Relaxed structures: Cmcm Pd3Te2(010) on P-4m2 HgCdTe2(100) [zincblende (110)]

3 cells of Pd3Te2(010) on 3 of HgCdTe2(100), with [001] along [011]; the film is strained by +0.6% and −2.7% in the plane and +1.5% along its normal. The learned potential PET-MAD placed the film on the substrate, for up to three pairs of terminations. DFT then relaxed up to 6 Å on each side of the interface, with the rest of the substrate held and the rest of the film rigid, and the same atoms of each slab alone.

The interface (15 Cd, 15 Hg, 36 Pd and 54 Te atoms), relaxed in r2SCAN+rVV10:
120
Lattice="4.6089 6.5552 0 -9.2178 6.5552 0 0 0 48" pbc="T T F"
Te 0.003 1.511 6.991
Te -4.606 8.066 6.991
Te 0.003 8.066 6.991
Cd -2.301 2.846 7.811
Cd -6.91 9.401 7.811
Cd -2.301 9.401 7.811
Hg 0.003 0.12 9.414
Hg -4.606 6.675 9.414
Hg 0.003 6.675 9.414
Te -6.912 4.975 9.582
Te -2.304 4.975 9.582
Te 2.305 4.975 9.582
Te 0 1.646 11.836
Cd -2.304 3.278 11.836
Cd 2.304 3.278 11.836
Te -4.609 8.201 11.836
Te 0 8.201 11.836
Cd -2.304 9.833 11.836
Hg 0 0 14.141
Te -2.304 4.909 14.141
Te 2.304 4.909 14.141
Hg -4.609 6.555 14.141
Hg 0 6.555 14.141
Te -2.304 11.464 14.141
Te 0 1.646 16.445
Cd -2.304 3.278 16.445
Cd 2.304 3.278 16.445
Te -4.609 8.201 16.445
Te 0 8.201 16.445
Cd -2.304 9.833 16.445
Hg 0 0 18.749
Te -2.304 4.909 18.749
Te 2.304 4.909 18.749
Hg -4.609 6.555 18.749
Hg 0 6.555 18.749
Te -2.304 11.464 18.749
Te 0 1.646 21.054
Cd -2.304 3.278 21.054
Cd 2.304 3.278 21.054
Te -4.609 8.201 21.054
Te 0 8.201 21.054
Cd -2.304 9.833 21.054
Hg 0 0 23.358
Te -2.304 4.909 23.358
Te 2.304 4.909 23.358
Hg -4.609 6.555 23.358
Hg 0 6.555 23.358
Te -2.304 11.464 23.358
Te 0.2 8.589 25.348
Cd -6.842 9.599 25.445
Cd -2.358 9.751 25.598
Te -0.066 1.592 25.727
Te -4.557 7.994 25.733
Cd -2.051 3.656 25.922
Te -1.639 5.584 27.964
Hg 0.506 7.98 28.016
Te 2.372 3.894 28.147
Te -2.308 10.948 28.131
Hg 3.62 6.989 28.156
Hg -5.26 6.766 28.271
Pd -4.587 11.358 29.542
Pd 0.448 5.051 29.643
Pd -1.231 9.203 29.92
Pd -3.021 6.888 29.953
Pd -6.013 8.738 30.035
Pd 1.89 7.399 30.194
Te -1.182 2.896 30.834
Te -7.716 6.867 30.867
Te -4.434 4.783 30.96
Te -3.656 9.194 31.135
Te -0.592 6.985 31.227
Te 2.566 4.974 31.298
Pd 1.159 2.756 32.172
Pd -5.099 7.138 32.203
Pd -0.735 0.65 32.33
Pd -2.137 4.947 32.306
Pd 0.905 9.117 32.282
Pd -2.15 11.344 32.265
Pd -3.64 9.255 33.821
Pd 2.464 4.905 33.932
Pd -0.595 7.068 33.887
Te -0.203 4.329 34.284
Te -3.321 6.542 34.309
Te -6.322 8.698 34.279
Te -0.962 9.796 34.288
Te -4.053 12.011 34.282
Te 2.099 7.636 34.368
Pd 0.218 1.628 34.801
Pd -2.923 3.816 34.806
Pd -5.974 5.97 34.792
Pd 1.636 3.698 36.411
Pd -1.437 5.883 36.411
Pd 3.329 6.078 36.412
Pd -4.509 8.068 36.411
Pd 0.257 8.263 36.412
Pd -2.816 10.448 36.412
Te 0.174 1.611 37.446
Te -2.898 3.796 37.446
Te -5.971 5.981 37.446
Te 0.946 5.978 37.641
Te -2.127 8.163 37.641
Te -5.199 10.348 37.641
Pd -0.492 3.932 38.702
Pd -3.564 6.117 38.702
Pd 2.373 8.026 38.702
Pd -6.637 8.302 38.702
Pd -0.699 10.211 38.702
Pd -3.772 12.396 38.702
Pd 0.952 5.973 40.254
Pd -2.12 8.158 40.254
Pd -5.193 10.343 40.254
Te 1.327 3.228 40.837
Te -1.745 5.413 40.837
Te 3.649 6.542 40.843
Te -4.818 7.598 40.837
Te 0.576 8.727 40.843
Te -2.496 10.912 40.843
Pd -1.354 2.696 40.989
Pd -4.427 4.881 40.989
Pd -7.499 7.066 40.989

The strained slab of Cmcm Pd3Te2(010) alone (36 Pd and 24 Te atoms), relaxed in r2SCAN+rVV10:
60
Lattice="4.6089 6.5552 0 -9.2178 6.5552 0 0 0 24" pbc="T T F"
Pd 0.122 4.815 6.648
Pd -2.951 6.995 6.65
Pd 1.789 7.17 6.649
Pd -6.025 9.184 6.648
Pd -1.284 9.35 6.649
Pd -4.351 11.533 6.649
Te -1.348 2.714 7.211
Te -4.423 4.896 7.211
Te -7.494 7.082 7.21
Te 2.494 4.9 7.6
Te -0.581 7.082 7.605
Te -3.655 9.263 7.605
Pd -0.625 0.462 8.62
Pd -3.699 2.646 8.622
Pd 1.002 2.781 8.621
Pd -6.774 4.828 8.623
Pd -2.072 4.963 8.622
Pd -5.147 7.146 8.621
Pd 2.491 4.895 10.25
Pd -0.581 7.081 10.254
Pd -3.653 9.267 10.253
Te -0.21 4.33 10.661
Te -3.284 6.515 10.66
Te 2.121 7.647 10.66
Te -6.356 8.7 10.66
Te -0.952 9.833 10.662
Te -4.025 12.018 10.661
Pd 0.187 1.619 11.154
Pd -2.885 3.803 11.154
Pd -5.959 5.989 11.154
Pd 1.643 3.706 12.766
Pd -1.43 5.891 12.766
Pd 3.336 6.086 12.767
Pd -4.503 8.076 12.766
Pd 0.263 8.271 12.767
Pd -2.809 10.456 12.767
Te 0.181 1.619 13.8
Te -2.892 3.804 13.8
Te -5.964 5.989 13.8
Te 0.952 5.986 13.995
Te -2.12 8.171 13.995
Te -5.193 10.356 13.995
Pd -0.485 3.94 15.056
Pd -3.558 6.125 15.056
Pd 2.38 8.034 15.057
Pd -6.63 8.31 15.056
Pd -0.693 10.219 15.057
Pd -3.765 12.404 15.057
Pd 0.959 5.981 16.609
Pd -2.113 8.166 16.609
Pd -5.186 10.351 16.609
Te 1.334 3.236 17.191
Te -1.739 5.421 17.191
Te 3.655 6.55 17.197
Te -4.811 7.606 17.191
Te 0.583 8.735 17.197
Te -2.49 10.92 17.197
Pd -1.348 2.704 17.344
Pd -4.42 4.889 17.344
Pd -7.493 7.074 17.344

The interface (15 Cd, 15 Hg, 36 Pd and 54 Te atoms), relaxed in r2SCAN+rVV10:
120
Lattice="4.6089 6.5552 0 -9.2178 6.5552 0 0 0 48" pbc="T T F"
Te -2.307 4.779 7.024
Te 2.302 4.779 7.024
Te -2.307 11.334 7.024
Hg -4.61 6.106 7.823
Hg -0.001 6.106 7.823
Hg -4.61 12.661 7.823
Cd -2.302 3.359 9.464
Cd 2.307 3.359 9.464
Cd -2.302 9.914 9.464
Te 0.002 1.704 9.566
Te -4.607 8.259 9.566
Te 0.002 8.259 9.566
Hg 0 0 11.846
Te -2.304 4.909 11.846
Te 2.304 4.909 11.846
Hg -4.609 6.555 11.846
Hg 0 6.555 11.846
Te -2.304 11.464 11.846
Te 0 1.646 14.151
Cd -2.304 3.278 14.151
Cd 2.304 3.278 14.151
Te -4.609 8.201 14.151
Te 0 8.201 14.151
Cd -2.304 9.833 14.151
Hg 0 0 16.455
Te -2.304 4.909 16.455
Te 2.304 4.909 16.455
Hg -4.609 6.555 16.455
Hg 0 6.555 16.455
Te -2.304 11.464 16.455
Te 0 1.646 18.76
Cd -2.304 3.278 18.76
Cd 2.304 3.278 18.76
Te -4.609 8.201 18.76
Te 0 8.201 18.76
Cd -2.304 9.833 18.76
Hg 0 0 21.064
Te -2.304 4.909 21.064
Te 2.304 4.909 21.064
Hg -4.609 6.555 21.064
Hg 0 6.555 21.064
Te -2.304 11.464 21.064
Te 0 1.646 23.369
Cd -2.304 3.278 23.369
Cd 2.304 3.278 23.369
Te -4.609 8.201 23.369
Te 0 8.201 23.369
Cd -2.304 9.833 23.369
Te -6.656 5.237 25.406
Hg 0.125 6.309 25.402
Hg -4.595 13.04 25.607
Te 2.399 4.7 25.752
Te -2.336 4.806 25.792
Hg -4.275 6.91 25.904
Te -4.077 8.78 28.004
Cd -2.078 10.934 28.02
Te 0.067 1.132 28.138
Te 0.137 7.314 28.065
Cd -3.314 3.624 28.187
Cd 1.662 3.543 28.279
Pd 2.409 8.091 29.579
Pd -1.834 8.395 29.563
Pd -8.13 5.913 29.931
Pd 0.901 5.555 29.974
Pd -5.383 10.173 29.999
Pd -5.065 4.211 30.17
Te -3.493 6.198 30.737
Te -0.811 3.674 30.783
Te -6.786 8.078 30.972
Te 3.249 5.931 31.142
Te -2.913 10.253 31.222
Te 0.264 8.306 31.255
Pd -1.163 6.087 32.133
Pd 0.08 1.569 32.219
Pd 1.757 3.911 32.169
Pd -3.05 3.971 32.297
Pd -6.077 5.841 32.282
Pd -4.483 8.21 32.284
Pd 3.232 6.006 33.812
Pd 0.126 8.214 33.889
Pd -2.93 10.373 33.879
Te -1.787 2.216 34.248
Te 0.553 5.455 34.247
Te -2.543 7.625 34.248
Te -4.838 4.386 34.33
Te -7.921 6.555 34.274
Te -5.656 9.841 34.278
Pd 0.907 2.724 34.762
Pd -2.118 4.937 34.768
Pd -5.269 7.112 34.783
Pd -0.547 0.647 36.381
Pd -3.62 2.832 36.381
Pd 2.368 4.822 36.381
Pd -6.692 5.017 36.381
Pd -0.704 7.007 36.381
Pd -3.777 9.192 36.381
Te 0.907 2.735 37.415
Te -2.166 4.92 37.415
Te -5.239 7.105 37.415
Te 1.678 7.102 37.61
Te -1.395 9.287 37.61
Te -4.467 11.472 37.61
Pd -1.503 2.595 38.671
Pd -4.576 4.78 38.671
Pd 0.241 5.056 38.671
Pd -7.649 6.965 38.671
Pd -2.832 7.241 38.671
Pd -5.904 9.426 38.671
Pd 1.685 7.097 40.223
Pd -1.388 9.282 40.223
Pd -4.46 11.467 40.223
Te -0.228 1.111 40.812
Te -3.3 3.296 40.812
Te 2.06 4.352 40.806
Te -6.373 5.481 40.812
Te -1.013 6.537 40.806
Te -4.085 8.722 40.806
Pd -0.622 3.82 40.958
Pd -3.694 6.005 40.958
Pd -6.767 8.19 40.958

The interface (15 Cd, 15 Hg, 36 Pd and 54 Te atoms), relaxed in r2SCAN+rVV10:
120
Lattice="4.6089 6.5552 0 -9.2178 6.5552 0 0 0 48" pbc="T T F"
Te -2.307 4.779 6.978
Te 2.302 4.779 6.978
Te -2.307 11.334 6.978
Hg -4.61 6.106 7.776
Hg -0.001 6.106 7.776
Hg -4.61 12.661 7.776
Cd -2.302 3.359 9.418
Cd 2.307 3.359 9.418
Cd -2.302 9.914 9.418
Te 0.002 1.704 9.52
Te -4.607 8.259 9.52
Te 0.002 8.259 9.52
Hg 0 0 11.8
Te -2.304 4.909 11.8
Te 2.304 4.909 11.8
Hg -4.609 6.555 11.8
Hg 0 6.555 11.8
Te -2.304 11.464 11.8
Te 0 1.646 14.105
Cd -2.304 3.278 14.105
Cd 2.304 3.278 14.105
Te -4.609 8.201 14.105
Te 0 8.201 14.105
Cd -2.304 9.833 14.105
Hg 0 0 16.409
Te -2.304 4.909 16.409
Te 2.304 4.909 16.409
Hg -4.609 6.555 16.409
Hg 0 6.555 16.409
Te -2.304 11.464 16.409
Te 0 1.646 18.713
Cd -2.304 3.278 18.713
Cd 2.304 3.278 18.713
Te -4.609 8.201 18.713
Te 0 8.201 18.713
Cd -2.304 9.833 18.713
Hg 0 0 21.018
Te -2.304 4.909 21.018
Te 2.304 4.909 21.018
Hg -4.609 6.555 21.018
Hg 0 6.555 21.018
Te -2.304 11.464 21.018
Te 0 1.646 23.322
Cd -2.304 3.278 23.322
Cd 2.304 3.278 23.322
Te -4.609 8.201 23.322
Te 0 8.201 23.322
Cd -2.304 9.833 23.322
Hg -0.046 6.344 25.432
Te 2.397 5.01 25.523
Hg -4.4 6.461 25.541
Te -6.864 5.021 25.566
Hg 0.088 0.163 25.756
Te -2.287 4.697 25.773
Cd -2.359 9.718 27.615
Te -0.158 7.986 27.732
Te -4.75 8.299 27.694
Cd 2.169 3.502 27.844
Te -0.015 1.681 28.087
Cd -2.499 3.127 28.21
Pd -3.642 8.996 30.105
Pd -0.715 7.05 30.181
Pd 2.435 4.699 30.299
Te -4.099 11.708 30.406
Te -0.268 4.356 30.468
Te -3.378 6.281 30.52
Te -1.025 9.77 30.649
Te 2.022 7.397 30.668
Te -6.442 8.586 30.732
Pd 0.117 1.417 30.945
Pd -2.895 3.601 30.969
Pd -6.09 5.874 31.129
Pd -1.508 5.756 32.515
Pd -2.948 10.323 32.537
Pd 3.303 5.912 32.638
Pd -4.567 7.864 32.603
Pd 0.223 8.138 32.634
Pd 1.498 3.526 32.664
Te 0.099 1.436 33.603
Te -2.909 3.675 33.68
Te -6.059 5.795 33.732
Te 0.87 5.83 33.888
Te -2.186 8.032 33.871
Te -5.29 10.166 33.884
Pd -0.546 3.703 34.908
Pd -3.659 5.941 34.901
Pd 2.355 7.913 34.897
Pd -6.769 8.091 34.901
Pd -0.668 10.084 34.907
Pd -3.852 12.28 34.892
Pd 0.88 5.817 36.538
Pd -2.192 8.002 36.538
Pd -5.265 10.187 36.538
Te 1.277 3.098 37.013
Te -1.796 5.283 37.013
Te 3.559 6.349 37.013
Te -4.868 7.468 37.013
Te 0.487 8.534 37.013
Te -2.586 10.719 37.013
Pd -1.425 2.539 37.424
Pd -4.497 4.724 37.424
Pd -7.57 6.909 37.424
Pd 0.067 4.659 39.043
Pd -3.006 6.844 39.043
Pd 1.686 6.971 39.048
Pd -6.078 9.029 39.043
Pd -1.386 9.156 39.048
Pd -4.459 11.341 39.048
Te -1.422 2.538 40.078
Te -4.495 4.723 40.078
Te -7.567 6.908 40.078
Te 2.416 4.731 40.509
Te -0.657 6.916 40.509
Te -3.729 9.101 40.509
Pd 0.957 2.633 41.011
Pd -2.116 4.818 41.011
Pd 3.884 6.819 41.022
Pd -5.188 7.003 41.011
Pd 0.811 9.004 41.022
Pd -2.261 11.189 41.022

The strained slab of Cmcm Pd3Te2(010) alone (36 Pd and 24 Te atoms), relaxed in r2SCAN+rVV10:
60
Lattice="4.6089 6.5552 0 -9.2178 6.5552 0 0 0 24" pbc="T T F"
Pd 2.407 4.73 6.634
Pd -0.662 6.911 6.633
Pd -3.738 9.101 6.633
Te -0.288 4.179 6.827
Te -3.358 6.368 6.822
Te 2.033 7.462 6.827
Te -6.433 8.552 6.825
Te -1.042 9.645 6.823
Te -4.113 11.832 6.827
Pd 0.104 1.451 7.398
Pd -2.976 3.642 7.396
Pd -6.037 5.819 7.395
Pd 1.522 3.476 8.922
Pd -1.548 5.658 8.921
Pd 3.3 5.977 8.921
Pd -4.622 7.846 8.919
Pd 0.225 8.163 8.92
Pd -2.847 10.349 8.922
Te 0.103 1.451 10.027
Te -2.972 3.636 10.024
Te -6.04 5.823 10.023
Te 0.875 5.822 10.165
Te -2.199 8.004 10.164
Te -5.272 10.189 10.165
Pd -0.59 3.74 11.24
Pd -3.661 5.92 11.242
Pd 2.332 7.909 11.244
Pd -6.735 8.106 11.242
Pd -0.745 10.093 11.242
Pd -3.813 12.275 11.241
Pd 0.87 5.821 12.853
Pd -2.202 8.006 12.853
Pd -5.275 10.191 12.853
Te 1.267 3.102 13.328
Te -1.806 5.287 13.328
Te 3.549 6.353 13.328
Te -4.878 7.472 13.328
Te 0.477 8.538 13.328
Te -2.596 10.723 13.328
Pd -1.435 2.543 13.739
Pd -4.507 4.728 13.739
Pd -7.58 6.913 13.739
Pd 0.057 4.663 15.358
Pd -3.015 6.848 15.358
Pd 1.676 6.975 15.363
Pd -6.088 9.033 15.358
Pd -1.396 9.16 15.363
Pd -4.469 11.345 15.363
Te -1.432 2.542 16.393
Te -4.505 4.727 16.393
Te -7.577 6.912 16.393
Te 2.406 4.735 16.824
Te -0.667 6.92 16.824
Te -3.739 9.105 16.824
Pd 0.947 2.637 17.326
Pd -2.126 4.822 17.326
Pd 3.874 6.823 17.337
Pd -5.198 7.007 17.326
Pd 0.801 9.008 17.337
Pd -2.271 11.193 17.337
